Relaxed point defects in Mg4CN4 (Pnma)

Each is one defect in a periodic cell, named by the atoms that it adds and removes. Nearby atoms may have rearranged, and its site needn't be the most stable one. Unless it was free, the lattice is the bulk crystal's, which may come from another functional.

Sc in place of one Mg atom (C12Mg47N48Sc, atomic moments summing to 0.6 μB), relaxed in r2SCAN:
108
Lattice="0 -9.5164 0 -10.1438 0 0 0 0 -12.4549" pbc="T T T"
N -2.797 -8.73 -12.16
N -2.808 -5.561 -12.16
N -2.796 -2.391 -12.158
Mg -9.016 -8.764 -11.864
Mg -9.013 -2.369 -11.862
Mg -9.051 -5.564 -11.842
C -3.844 -8.71 -11.517
C -3.856 -5.546 -11.52
C -3.842 -2.379 -11.515
N -0.179 -7.147 -11.052
N -0.173 -3.971 -11.051
N -0.174 -0.806 -11.048
N -4.864 -8.692 -10.817
N -4.88 -5.533 -10.825
N -4.862 -2.37 -10.812
Mg -6.531 -0.822 -10.806
Mg -6.529 -7.147 -10.741
Mg -6.53 -3.976 -10.739
Mg -1.345 -8.736 -10.466
Mg -1.353 -5.557 -10.469
Mg -1.346 -2.388 -10.466
N -7.644 -8.741 -9.942
N -7.655 -5.568 -9.926
N -7.65 -2.399 -9.929
Mg -8.939 -7.164 -9.515
Mg -8.938 -3.979 -9.504
Mg -8.926 -0.81 -9.512
Mg -3.869 -7.147 -9.186
Mg -3.872 -3.971 -9.187
Mg -3.872 -0.807 -9.188
N -2.581 -8.733 -8.743
N -2.58 -5.556 -8.749
N -2.578 -2.39 -8.744
Mg -6.423 -8.741 -8.239
Mg -6.432 -5.555 -8.221
Mg -6.425 -2.39 -8.234
N -9.954 -8.669 -7.86
Mg -1.462 -7.137 -7.943
Mg -1.457 -3.967 -7.939
Mg -1.461 -0.799 -7.944
N -9.949 -5.497 -7.824
N -9.946 -2.326 -7.835
N -5.255 -7.147 -7.634
N -5.251 -3.972 -7.634
N -5.252 -0.805 -7.629
C -8.925 -8.688 -7.173
C -8.917 -2.348 -7.152
C -8.921 -5.526 -7.139
Mg -3.981 -8.739 -6.861
Mg -3.987 -5.555 -6.851
Mg -3.981 -2.386 -6.841
N -7.877 -8.71 -6.532
N -7.87 -5.558 -6.5
N -7.865 -2.375 -6.514
N -2.262 -7.143 -5.934
N -2.262 -3.965 -5.937
N -2.278 -0.784 -5.939
Mg -6.159 -7.126 -5.651
Mg -6.165 -0.826 -5.653
Mg -6.148 -3.966 -5.62
C -1.208 -7.138 -5.304
C -1.212 -3.965 -5.3
C -1.221 -0.785 -5.312
N -4.91 -8.726 -4.8
N -4.888 -5.559 -4.827
N -4.89 -2.386 -4.823
Mg -8.734 -8.721 -4.561
N -0.175 -7.133 -4.623
N -0.184 -3.965 -4.61
N -0.185 -0.786 -4.636
Mg -8.685 -5.54 -4.508
Mg -8.69 -2.396 -4.522
Mg -3.697 -7.132 -4.235
Mg -3.708 -3.969 -4.228
Mg -3.711 -0.809 -4.221
N -7.562 -0.788 -3.769
N -7.551 -7.151 -3.699
N -7.557 -3.962 -3.696
Mg -6.25 -5.528 -3.26
Sc -6.279 -8.766 -3.167
Mg -6.248 -2.38 -3.241
Mg -1.207 -8.731 -2.946
Mg -1.209 -5.552 -2.937
Mg -1.206 -2.39 -2.942
N -2.494 -7.147 -2.518
N -2.495 -3.967 -2.509
N -2.474 -0.805 -2.52
Mg -8.794 -7.141 -1.971
Mg -8.775 -3.963 -1.975
Mg -8.758 -0.785 -1.956
Mg -3.607 -8.762 -1.691
Mg -3.613 -5.556 -1.7
Mg -3.636 -2.363 -1.69
N -5.274 -7.113 -1.604
N -5.272 -4.002 -1.626
N -5.273 -0.807 -1.648
N -9.965 -8.724 -1.415
N -9.957 -5.553 -1.409
N -9.952 -2.378 -1.417
C -6.421 -0.533 -1.105
C -6.309 -7.136 -0.919
C -6.291 -3.986 -0.923
Mg -1.077 -7.15 -0.599
Mg -1.071 -3.962 -0.601
Mg -1.07 -0.8 -0.607
N -7.351 -7.093 -0.267
N -7.334 -3.966 -0.276
N -7.358 -0.806 -0.27

Sc in place of one Mg atom (C12Mg47N48Sc, charge +1), loosely relaxed in HSE06:
108
Lattice="0 -9.5164 0 -10.1438 0 0 0 0 -12.4549" pbc="T T T"
N -2.822 -8.725 -12.152
N -2.824 -5.554 -12.166
N -2.824 -2.378 -12.167
Mg -9.091 -8.724 -11.815
Mg -9.08 -5.548 -11.821
Mg -9.081 -2.384 -11.82
C -3.867 -8.72 -11.516
C -3.863 -5.551 -11.522
C -3.864 -2.372 -11.523
N -0.201 -7.135 -11.041
N -0.198 -3.967 -11.039
N -0.202 -0.795 -11.041
N -4.887 -8.716 -10.826
N -4.879 -5.549 -10.824
N -4.879 -2.366 -10.824
Mg -6.545 -7.138 -10.743
Mg -6.542 -3.966 -10.75
Mg -6.545 -0.793 -10.744
Mg -1.375 -8.723 -10.451
Mg -1.376 -5.55 -10.453
Mg -1.375 -2.381 -10.455
N -7.668 -8.725 -9.948
N -7.666 -5.553 -9.946
N -7.666 -2.38 -9.947
Mg -8.955 -7.137 -9.5
Mg -8.951 -3.967 -9.497
Mg -8.955 -0.797 -9.501
Mg -3.879 -7.134 -9.189
Mg -3.877 -3.966 -9.191
Mg -3.88 -0.798 -9.189
N -2.596 -8.725 -8.732
N -2.59 -5.553 -8.733
N -2.589 -2.379 -8.734
Mg -6.443 -8.723 -8.239
Mg -6.439 -5.549 -8.242
Mg -6.438 -2.383 -8.243
N -9.953 -8.709 -7.856
Mg -1.469 -7.137 -7.935
Mg -1.464 -3.965 -7.938
Mg -1.469 -0.793 -7.935
N -9.939 -5.538 -7.838
N -9.939 -2.363 -7.839
N -5.265 -7.139 -7.638
N -5.266 -3.966 -7.649
N -5.266 -0.792 -7.638
C -8.933 -8.715 -7.168
C -8.92 -5.552 -7.147
C -8.921 -2.362 -7.149
Mg -3.988 -8.724 -6.891
Mg -3.99 -5.543 -6.868
Mg -3.991 -2.389 -6.869
N -7.891 -8.723 -6.523
N -7.877 -5.567 -6.504
N -7.877 -2.362 -6.506
N -2.233 -7.152 -5.913
N -2.243 -3.963 -5.934
N -2.236 -0.776 -5.913
Mg -6.158 -7.096 -5.681
Mg -6.143 -3.964 -5.653
Mg -6.16 -0.833 -5.681
C -1.187 -7.146 -5.282
C -1.204 -3.965 -5.292
C -1.19 -0.784 -5.283
N -4.923 -8.723 -4.789
N -4.882 -5.551 -4.845
N -4.882 -2.378 -4.846
Mg -8.727 -8.723 -4.553
N -0.158 -7.141 -4.6
N -0.185 -3.966 -4.597
N -0.162 -0.791 -4.6
Mg -8.687 -5.534 -4.514
Mg -8.688 -2.394 -4.516
Mg -3.696 -3.965 -4.252
Mg -3.683 -7.113 -4.247
Mg -3.684 -0.816 -4.245
N -7.537 -7.159 -3.699
N -7.561 -3.962 -3.704
N -7.541 -0.77 -3.701
Mg -6.244 -5.515 -3.287
Mg -6.244 -2.409 -3.287
Sc -6.256 -8.724 -3.238
Mg -1.184 -8.722 -2.938
Mg -1.189 -5.542 -2.943
Mg -1.19 -2.386 -2.942
N -2.477 -7.136 -2.524
N -2.483 -3.964 -2.525
N -2.478 -0.792 -2.523
Mg -8.796 -7.132 -1.965
Mg -8.774 -3.965 -1.973
Mg -8.798 -0.796 -1.965
Mg -3.553 -8.722 -1.689
Mg -3.594 -5.546 -1.714
N -5.264 -3.988 -1.661
Mg -3.595 -2.385 -1.716
N -5.261 -0.804 -1.652
N -5.254 -7.171 -1.64
N -9.951 -8.721 -1.391
N -9.952 -5.548 -1.394
N -9.952 -2.382 -1.395
C -6.271 -7.146 -0.937
C -6.274 -3.978 -0.95
C -6.274 -0.808 -0.942
Mg -1.079 -7.129 -0.593
Mg -1.08 -3.965 -0.597
Mg -1.079 -0.799 -0.594
N -7.311 -7.132 -0.302
N -7.307 -3.966 -0.299
N -7.31 -0.797 -0.302

Sc in place of one Mg atom (C12Mg47N48Sc, charge -1), relaxed in HSE06:
108
Lattice="0 -9.5164 0 -10.1438 0 0 0 0 -12.4549" pbc="T T T"
N -2.754 -8.748 -12.17
N -2.752 -5.568 -12.188
N -2.737 -2.4 -12.197
Mg -8.956 -2.535 -12.002
Mg -9.047 -8.922 -11.944
Mg -9.051 -5.663 -11.943
C -3.723 -8.304 -11.56
C -3.725 -5.136 -11.572
C -3.706 -1.962 -11.582
N -0.14 -7.282 -11.085
N -0.134 -4.108 -11.067
N -0.136 -0.936 -11.071
N -4.657 -7.862 -10.924
N -4.663 -4.713 -10.929
Mg -6.614 -4.137 -10.906
N -4.64 -1.524 -10.94
Mg -6.606 -0.983 -10.905
Mg -6.591 -7.313 -10.794
Mg -1.308 -8.875 -10.479
Mg -1.31 -5.698 -10.489
Mg -1.294 -2.527 -10.494
N -7.575 -8.907 -9.973
N -7.578 -5.729 -9.965
N -7.549 -2.558 -9.918
Mg -8.893 -7.302 -9.593
Mg -8.868 -4.113 -9.575
Mg -8.868 -0.979 -9.585
Mg -3.812 -7.285 -9.109
Mg -3.813 -4.122 -9.123
Mg -3.814 -0.95 -9.127
N -2.503 -8.888 -8.735
N -2.493 -5.723 -8.744
N -2.495 -2.548 -8.746
Mg -6.39 -8.875 -8.227
Mg -6.384 -5.69 -8.227
Mg -6.372 -2.53 -8.231
Mg -1.52 -7.31 -7.88
Mg -1.51 -4.143 -7.899
Mg -1.52 -0.97 -7.89
N -9.709 -7.786 -7.725
N -9.696 -4.623 -7.705
N -9.709 -1.441 -7.712
N -5.206 -7.282 -7.587
N -5.202 -4.115 -7.606
N -5.202 -0.924 -7.604
C -8.77 -8.232 -7.106
C -8.763 -5.086 -7.088
C -8.768 -1.893 -7.098
Mg -3.995 -8.882 -6.763
Mg -3.995 -2.545 -6.76
Mg -3.995 -5.699 -6.734
N -7.789 -8.675 -6.505
N -7.783 -5.544 -6.497
N -7.786 -2.341 -6.505
N -2.379 -3.963 -5.95
N -2.378 -7.12 -5.912
N -2.403 -0.749 -5.932
Mg -6.182 -0.983 -5.67
Mg -6.182 -7.26 -5.604
Mg -6.178 -4.128 -5.631
C -1.393 -3.492 -5.377
C -1.406 -0.303 -5.358
C -1.376 -6.678 -5.342
N -0.452 -9.367 -4.77
N -0.415 -6.233 -4.755
N -0.451 -3.011 -4.792
N -4.942 -2.524 -4.842
N -5.002 -8.877 -4.686
N -4.959 -5.699 -4.749
Mg -8.659 -8.866 -4.583
Mg -8.638 -2.55 -4.554
Mg -8.603 -5.718 -4.528
Mg -3.767 -7.267 -4.157
Mg -3.773 -4.106 -4.199
Mg -3.769 -0.977 -4.184
N -7.654 -0.922 -3.753
N -7.621 -7.322 -3.66
N -7.66 -4.11 -3.739
Mg -6.253 -2.562 -3.263
Sc -6.324 -8.974 -3.112
Mg -6.287 -5.567 -3.129
Mg -1.293 -8.872 -2.889
Mg -1.294 -5.701 -2.891
Mg -1.307 -2.534 -2.914
N -2.56 -7.293 -2.474
N -2.549 -4.124 -2.526
N -2.545 -0.943 -2.515
Mg -8.878 -7.274 -1.985
Mg -8.806 -4.094 -1.966
Mg -8.836 -0.959 -1.964
Mg -3.7 -5.65 -1.672
N -5.412 -3.932 -1.712
Mg -3.74 -2.543 -1.716
N -5.406 -1.089 -1.728
Mg -3.663 -8.942 -1.645
N -5.332 -7.255 -1.642
N -10.047 -2.526 -1.455
N -10.008 -8.87 -1.419
N -10.01 -5.687 -1.418
C -6.382 -3.374 -0.99
C -6.384 -1.644 -1.005
C -6.349 -7.244 -0.948
Mg -1.132 -7.286 -0.583
Mg -1.119 -4.096 -0.599
Mg -1.114 -0.975 -0.597
N -7.408 -3.923 -0.352
N -7.402 -1.071 -0.376
N -7.391 -7.25 -0.315

Sc in place of one Mg atom (C12Mg47N48Sc, charge -2, atomic moments summing to 0.6 μB), relaxed in HSE06:
108
Lattice="0 -9.5164 0 -10.1438 0 0 0 0 -12.4549" pbc="T T T"
N -2.724 -8.615 -12.18
N -2.737 -5.451 -12.174
N -2.74 -2.26 -12.177
Mg -8.945 -8.779 -12.024
Mg -8.987 -5.676 -11.981
Mg -9 -2.363 -11.974
C -3.685 -8.158 -11.565
C -3.696 -4.99 -11.562
C -3.706 -1.815 -11.561
N -0.123 -7.177 -11.074
N -0.119 -4.003 -11.094
N -0.123 -0.83 -11.07
N -4.604 -7.698 -10.919
Mg -6.587 -7.23 -10.938
N -4.622 -4.528 -10.928
N -4.637 -1.379 -10.917
Mg -6.602 -0.852 -10.945
Mg -6.57 -4.038 -10.803
Mg -1.279 -8.768 -10.496
Mg -1.278 -5.598 -10.495
Mg -1.283 -2.423 -10.495
N -7.546 -5.632 -9.97
N -7.551 -2.452 -9.968
N -7.517 -8.8 -9.912
Mg -8.838 -7.221 -9.609
Mg -8.868 -4.03 -9.617
Mg -8.84 -0.835 -9.597
Mg -3.798 -7.182 -9.104
Mg -3.791 -4.019 -9.095
Mg -3.799 -0.855 -9.102
N -2.48 -8.802 -8.735
N -2.469 -5.624 -8.748
N -2.468 -2.46 -8.743
Mg -6.358 -8.76 -8.231
Mg -6.373 -5.588 -8.231
Mg -6.373 -2.408 -8.231
Mg -1.5 -7.207 -7.901
Mg -1.495 -4.04 -7.884
Mg -1.502 -0.869 -7.889
N -9.684 -7.63 -7.74
N -9.669 -4.468 -7.727
N -9.679 -1.298 -7.727
N -5.195 -7.155 -7.595
N -5.201 -3.991 -7.591
N -5.19 -0.826 -7.588
C -8.754 -8.108 -7.128
C -8.746 -4.939 -7.099
C -8.755 -1.773 -7.105
Mg -3.997 -8.758 -6.756
Mg -4.007 -5.587 -6.712
Mg -4.005 -2.427 -6.715
N -7.787 -8.574 -6.53
N -7.779 -5.399 -6.492
N -7.786 -2.239 -6.507
N -2.412 -7.361 -5.951
N -2.383 -4.21 -5.928
N -2.378 -1.044 -5.933
Mg -6.204 -7.134 -5.662
Mg -6.187 -0.87 -5.656
Mg -6.18 -4.006 -5.528
C -1.432 -7.838 -5.376
C -1.394 -1.512 -5.352
C -1.398 -4.67 -5.344
N -4.962 -8.771 -4.818
N -0.495 -8.33 -4.795
N -0.453 -1.987 -4.762
N -4.968 -5.601 -4.743
N -0.454 -5.137 -4.749
N -4.962 -2.421 -4.744
Mg -8.69 -8.742 -4.597
Mg -8.622 -5.541 -4.519
Mg -8.625 -2.41 -4.533
Mg -3.782 -7.171 -4.17
Mg -3.774 -0.84 -4.173
Mg -3.792 -4.009 -4.13
N -7.676 -7.167 -3.776
N -7.677 -0.782 -3.778
N -7.631 -3.967 -3.667
Sc -6.278 -8.752 -3.225
Mg -6.304 -5.681 -3.111
Mg -6.305 -2.301 -3.112
Mg -1.321 -8.756 -2.901
Mg -1.315 -5.576 -2.868
Mg -1.309 -2.417 -2.875
N -2.553 -7.158 -2.514
N -2.577 -3.987 -2.458
N -2.551 -0.821 -2.514
Mg -8.798 -7.205 -1.954
Mg -8.86 -4.006 -1.988
Mg -8.803 -0.817 -1.955
Mg -3.745 -8.773 -1.677
N -5.405 -7.355 -1.699
Mg -3.732 -2.338 -1.655
N -5.412 -0.665 -1.714
Mg -3.741 -5.689 -1.638
N -5.341 -4.017 -1.645
N -10.054 -8.772 -1.461
N -10.006 -5.603 -1.424
N -10.011 -2.423 -1.421
C -6.408 -7.989 -0.97
C -6.355 -4.013 -0.953
C -6.407 -0.037 -0.971
Mg -1.101 -7.21 -0.604
Mg -1.114 -4.012 -0.584
Mg -1.111 -0.819 -0.602
N -7.446 -7.34 -0.341
N -7.392 -4.01 -0.308
N -7.449 -0.69 -0.349

Sc in place of one Mg atom (C12Mg47N48Sc, charge -3), loosely relaxed in HSE06:
108
Lattice="0 -9.5164 0 -10.1438 0 0 0 0 -12.4549" pbc="T T T"
N -2.729 -8.538 -12.173
N -2.742 -5.377 -12.158
N -2.732 -2.215 -12.185
Mg -8.936 -8.736 -11.914
Mg -9.027 -2.362 -11.857
Mg -9.034 -5.6 -11.793
C -3.697 -8.078 -11.565
C -3.711 -4.923 -11.552
C -3.7 -1.753 -11.578
N -0.138 -0.798 -11.057
N -0.126 -7.144 -10.962
N -0.125 -3.969 -10.974
N -4.629 -1.288 -10.958
N -4.625 -7.611 -10.941
N -4.645 -4.463 -10.93
Mg -6.609 -0.819 -10.857
Mg -6.624 -7.175 -10.835
Mg -6.612 -4.01 -10.751
Mg -1.282 -8.744 -10.423
Mg -1.298 -5.56 -10.388
Mg -1.295 -2.376 -10.417
N -7.556 -2.401 -9.983
N -7.531 -8.763 -9.925
N -7.591 -5.587 -9.899
Mg -8.938 -0.798 -9.488
Mg -8.894 -7.273 -9.379
Mg -8.914 -3.882 -9.381
Mg -3.774 -7.148 -9.087
Mg -3.773 -3.983 -9.073
Mg -3.769 -0.812 -9.107
N -2.523 -8.747 -8.728
N -2.503 -5.575 -8.684
N -2.518 -2.411 -8.726
Mg -6.403 -8.741 -8.188
Mg -6.358 -5.553 -8.215
Mg -6.413 -2.366 -8.192
N -9.814 -8.924 -7.909
Mg -1.349 -7.212 -7.902
Mg -1.347 -3.917 -7.88
N -9.798 -2.248 -7.918
Mg -1.318 -0.811 -7.939
N -9.88 -5.593 -7.825
N -5.202 -7.133 -7.596
N -5.209 -3.959 -7.588
N -5.162 -0.795 -7.624
C -8.838 -9.477 -7.199
C -8.833 -1.689 -7.196
C -8.862 -5.587 -7.142
Mg -3.955 -8.738 -6.809
Mg -3.947 -5.549 -6.768
Mg -3.966 -2.355 -6.782
N -7.809 -8.917 -6.565
N -7.82 -5.576 -6.5
N -7.809 -2.243 -6.545
N -2.367 -7.307 -5.946
N -2.326 -4.131 -5.925
N -2.346 -0.965 -5.936
Mg -6.29 -0.817 -5.769
Mg -6.209 -7.122 -5.712
Mg -6.189 -3.91 -5.627
C -1.391 -7.753 -5.342
C -1.359 -4.583 -5.315
C -1.372 -1.414 -5.332
N -4.97 -8.716 -4.798
N -4.96 -5.547 -4.774
N -4.958 -2.369 -4.76
Mg -8.651 -8.712 -4.694
N -0.454 -8.198 -4.721
N -0.426 -5.039 -4.688
N -0.437 -1.866 -4.705
Mg -8.597 -2.354 -4.623
Mg -8.614 -5.508 -4.519
Mg -3.767 -7.112 -4.204
Mg -3.776 -3.952 -4.182
Mg -3.771 -0.795 -4.217
N -7.662 -7.139 -3.751
N -7.644 -3.934 -3.664
N -7.683 -0.743 -3.687
Sc -6.303 -8.718 -3.251
Mg -6.296 -5.585 -3.178
Mg -6.317 -2.299 -3.173
Mg -1.303 -8.7 -2.865
Mg -1.297 -5.527 -2.83
Mg -1.292 -2.361 -2.85
N -2.564 -7.099 -2.508
N -2.572 -3.936 -2.473
N -2.561 -0.765 -2.515
Mg -8.863 -3.963 -1.955
Mg -8.828 -7.155 -1.927
Mg -8.837 -0.783 -1.932
Mg -3.723 -8.708 -1.683
N -5.421 -7.258 -1.694
Mg -3.716 -5.583 -1.652
Mg -3.714 -2.311 -1.674
N -5.405 -0.619 -1.687
N -5.341 -3.938 -1.643
N -10.054 -8.722 -1.388
N -10.013 -2.386 -1.356
N -10.008 -5.56 -1.343
C -6.397 -7.802 -0.971
C -6.39 -0.086 -0.968
C -6.35 -3.953 -0.938
Mg -1.093 -7.162 -0.511
Mg -1.113 -3.961 -0.505
Mg -1.104 -0.779 -0.531
N -7.409 -7.275 -0.312
N -7.382 -3.972 -0.289
N -7.402 -0.624 -0.325

Sc in place of one Mg atom (C12Mg47N48Sc, atomic moments summing to 0.6 μB), loosely relaxed in HSE06:
108
Lattice="0 -9.5164 0 -10.1438 0 0 0 0 -12.4549" pbc="T T T"
N -2.808 -8.731 -12.159
N -2.819 -5.563 -12.157
N -2.808 -2.389 -12.155
Mg -9.015 -8.765 -11.865
Mg -9.014 -2.372 -11.863
Mg -9.054 -5.565 -11.842
C -3.846 -8.708 -11.512
C -3.858 -5.545 -11.513
C -3.844 -2.376 -11.507
N -0.178 -7.148 -11.056
N -0.175 -3.973 -11.054
N -0.173 -0.805 -11.054
N -4.859 -8.688 -10.812
N -4.875 -5.53 -10.817
N -4.856 -2.366 -10.803
Mg -6.532 -0.824 -10.811
Mg -6.529 -7.148 -10.738
Mg -6.531 -3.977 -10.739
Mg -1.342 -8.735 -10.466
Mg -1.353 -5.56 -10.466
Mg -1.343 -2.386 -10.465
N -7.638 -8.744 -9.941
N -7.651 -5.57 -9.926
N -7.647 -2.4 -9.93
Mg -8.937 -7.167 -9.52
Mg -8.938 -3.981 -9.511
Mg -8.926 -0.811 -9.516
Mg -3.869 -7.149 -9.181
Mg -3.87 -3.971 -9.181
Mg -3.871 -0.807 -9.183
N -2.578 -8.734 -8.744
N -2.577 -5.559 -8.744
N -2.573 -2.389 -8.742
Mg -6.421 -8.742 -8.239
Mg -6.431 -5.557 -8.221
Mg -6.424 -2.388 -8.236
N -9.947 -8.662 -7.865
Mg -1.462 -7.14 -7.944
Mg -1.459 -3.969 -7.94
Mg -1.461 -0.798 -7.944
N -9.943 -5.49 -7.829
N -9.941 -2.318 -7.842
N -5.253 -7.148 -7.628
N -5.253 -3.972 -7.629
N -5.25 -0.804 -7.622
C -8.926 -8.684 -7.178
C -8.919 -2.345 -7.156
C -8.923 -5.524 -7.142
Mg -3.982 -8.74 -6.857
Mg -3.988 -5.554 -6.848
Mg -3.981 -2.388 -6.839
N -7.887 -8.711 -6.533
N -7.881 -5.561 -6.499
N -7.877 -2.376 -6.515
N -2.25 -7.144 -5.925
N -2.251 -3.964 -5.931
N -2.266 -0.782 -5.93
Mg -6.162 -0.83 -5.656
Mg -6.154 -7.127 -5.65
Mg -6.145 -3.966 -5.62
C -1.204 -7.14 -5.292
C -1.21 -3.964 -5.291
C -1.218 -0.783 -5.3
N -4.915 -8.728 -4.795
N -4.886 -5.559 -4.828
N -4.888 -2.386 -4.825
Mg -8.733 -8.724 -4.56
N -0.177 -7.137 -4.611
N -0.19 -3.965 -4.6
N -0.188 -0.784 -4.624
Mg -8.687 -5.541 -4.504
Mg -8.691 -2.401 -4.519
Mg -3.703 -7.131 -4.229
Mg -3.709 -3.969 -4.228
Mg -3.715 -0.813 -4.215
N -7.566 -0.788 -3.776
N -7.555 -7.157 -3.7
N -7.559 -3.965 -3.696
Mg -6.251 -5.531 -3.267
Sc -6.284 -8.772 -3.185
Mg -6.25 -2.382 -3.249
Mg -1.206 -8.731 -2.937
Mg -1.209 -5.553 -2.933
Mg -1.206 -2.389 -2.936
N -2.5 -7.149 -2.516
N -2.498 -3.967 -2.51
N -2.479 -0.803 -2.519
Mg -8.795 -7.145 -1.972
Mg -8.78 -3.965 -1.98
Mg -8.76 -0.783 -1.959
Mg -3.61 -8.763 -1.693
Mg -3.613 -5.556 -1.7
Mg -3.639 -2.36 -1.691
N -5.282 -0.794 -1.67
N -5.283 -7.116 -1.619
N -5.278 -4.002 -1.638
N -9.965 -8.724 -1.415
N -9.956 -5.554 -1.409
N -9.949 -2.38 -1.417
C -6.423 -0.522 -1.121
C -6.306 -7.13 -0.926
C -6.29 -3.984 -0.934
Mg -1.074 -7.151 -0.597
Mg -1.069 -3.962 -0.6
Mg -1.064 -0.801 -0.607
N -7.34 -7.092 -0.272
N -7.325 -3.965 -0.285
N -7.346 -0.798 -0.284

One Mg vacancy (C12Mg47N48, net moment 1.1 μB), relaxed in r2SCAN:
107
Lattice="0 -9.5164 0 -10.1438 0 0 -10.1438 -9.5164 -12.4549" pbc="T T T"
N -12.844 -18.188 -12.182
N -12.843 -15.017 -12.161
N -12.852 -11.831 -12.18
Mg -19.151 -18.311 -11.941
Mg -19.177 -15.148 -11.926
Mg -19.171 -11.972 -11.931
C -13.836 -17.766 -11.586
C -13.836 -14.592 -11.569
C -13.842 -11.425 -11.57
N -10.269 -16.723 -11.056
N -10.272 -13.547 -11.071
N -10.267 -10.372 -11.072
N -14.787 -17.341 -10.963
N -14.79 -14.168 -10.952
N -14.795 -11.022 -10.937
Mg -16.714 -16.759 -10.799
Mg -16.714 -13.588 -10.799
Mg -16.716 -10.405 -10.828
Mg -11.448 -15.14 -10.454
Mg -11.45 -11.969 -10.468
Mg -11.451 -8.797 -10.459
N -17.712 -11.992 -9.973
N -17.709 -15.168 -9.949
N -17.703 -8.823 -9.948
Mg -8.873 -13.559 -9.569
Mg -8.865 -10.388 -9.571
Mg -8.868 -16.742 -9.549
Mg -13.952 -13.57 -9.121
Mg -13.948 -10.418 -9.135
Mg -13.944 -7.21 -9.139
N -12.631 -15.178 -8.733
N -12.628 -12.006 -8.748
N -12.642 -8.831 -8.724
Mg -16.534 -15.137 -8.199
Mg -16.533 -11.954 -8.219
Mg -16.529 -8.787 -8.191
Mg -11.665 -13.578 -7.874
Mg -11.647 -10.417 -7.884
Mg -11.641 -7.232 -7.855
N -9.715 -14.043 -7.735
N -9.693 -10.865 -7.734
N -9.677 -7.708 -7.692
N -15.353 -13.534 -7.616
N -15.341 -10.364 -7.616
N -15.331 -7.196 -7.602
C -8.768 -14.493 -7.126
C -8.758 -11.34 -7.125
C -8.746 -8.17 -7.068
Mg -14.054 -8.806 -6.869
Mg -14.158 -11.956 -6.741
Mg -14.161 -5.613 -6.742
N -7.782 -11.811 -6.541
N -7.761 -8.624 -6.48
N -7.783 -5.422 -6.537
N -12.548 -10.554 -5.955
N -12.566 -13.733 -5.943
N -12.501 -7.441 -5.906
Mg -6.188 -13.533 -5.625
Mg -6.227 -10.345 -5.578
Mg -6.219 -7.215 -5.538
C -11.575 -11.051 -5.378
C -11.584 -4.679 -5.36
C -11.498 -7.897 -5.335
N -4.916 -8.776 -4.893
N -4.955 -11.942 -4.776
N -10.653 -11.568 -4.793
N -10.54 -8.354 -4.754
N -4.951 -5.607 -4.773
N -10.643 -5.146 -4.759
Mg -8.689 -11.978 -4.624
Mg -8.683 -5.562 -4.626
Mg -8.501 -8.752 -4.471
Mg -3.754 -10.372 -4.216
Mg -3.752 -7.172 -4.206
Mg -3.78 -4.01 -4.184
N -7.705 -10.45 -3.762
N -7.707 -7.059 -3.754
N -7.668 -4.003 -3.734
Mg -6.34 -11.892 -3.255
Mg -6.34 -5.626 -3.254
Mg -11.407 -8.784 -2.908
Mg -11.433 -5.614 -2.895
Mg -11.433 -2.443 -2.9
N -2.533 -10.353 -2.524
N -2.571 -7.196 -2.489
N -2.574 -4.009 -2.469
Mg -8.795 -10.373 -2.014
Mg -8.805 -7.21 -2.02
Mg -8.854 -4.042 -2.017
Mg -3.636 -8.795 -1.688
Mg -3.661 -2.365 -1.662
Mg -3.608 -5.602 -1.645
N -5.453 -3.415 -1.575
N -5.271 -9.983 -1.478
N -5.439 -6.476 -1.487
N -10.003 -8.79 -1.409
N -10.022 -5.628 -1.4
N -10.012 -2.448 -1.406
C -6.335 -10.121 -0.923
C -6.426 -6.848 -0.889
C -6.433 -3.71 -0.919
Mg -1.121 -7.211 -0.559
Mg -1.145 -4.024 -0.56
Mg -1.117 -0.852 -0.572
N -7.449 -7.196 -0.291
N -7.451 -4.029 -0.299
N -7.413 -0.812 -0.339
